Relaxed point defects in TaN (P-6)

Each is one defect in a periodic cell, named by the atoms that it adds and removes. Nearby atoms may have rearranged, and its site needn't be the most stable one. Unless it was free, the lattice is the bulk crystal's, which may come from another functional.

One interstitial H atom (HN21Ta21), relaxed in r2SCAN with the lattice free:
43
Lattice="-3.9321 -6.7966 0 -7.8623 -0.001 0 0 0 -8.7213" pbc="T T T"
H -10.442 -6.568 -7.286
Ta -6.774 -5.876 -7.286
Ta -9.531 -4.817 -7.286
Ta -4.469 -3.913 -7.286
Ta -7.264 -2.966 -7.286
Ta -2.272 -1.957 -7.286
Ta -5.032 -1.06 -7.286
N -8.453 -6.168 -5.834
N -3.277 -4.937 -5.827
N -6.176 -4.281 -5.833
N -8.962 -3.247 -5.838
N -3.937 -2.301 -5.833
N -6.561 -1.56 -5.828
N -1.984 -0.406 -5.825
Ta -0.025 -0.038 -5.817
Ta -6.782 -5.881 -4.379
Ta -9.557 -4.85 -4.379
Ta -4.469 -3.913 -4.378
Ta -7.271 -2.97 -4.379
Ta -2.275 -1.951 -4.378
Ta -5.075 -1.037 -4.378
N -8.47 -6.172 -2.926
N -3.274 -4.945 -2.926
N -6.174 -4.278 -2.926
N -8.966 -3.245 -2.926
N -3.938 -2.3 -2.926
N -6.563 -1.554 -2.926
N -1.986 -0.407 -2.926
Ta -7.878 -0.039 -2.926
Ta -6.782 -5.881 -1.473
Ta -9.557 -4.85 -1.473
Ta -4.469 -3.913 -1.473
Ta -7.271 -2.97 -1.472
Ta -2.275 -1.951 -1.474
Ta -5.075 -1.037 -1.474
N -8.453 -6.168 -0.018
N -3.277 -4.937 -0.025
N -6.176 -4.281 -0.019
N -8.962 -3.247 -0.014
N -3.937 -2.301 -0.018
N -6.561 -1.56 -0.023
N -1.984 -0.406 -0.027
Ta -0.025 -0.038 -0.034
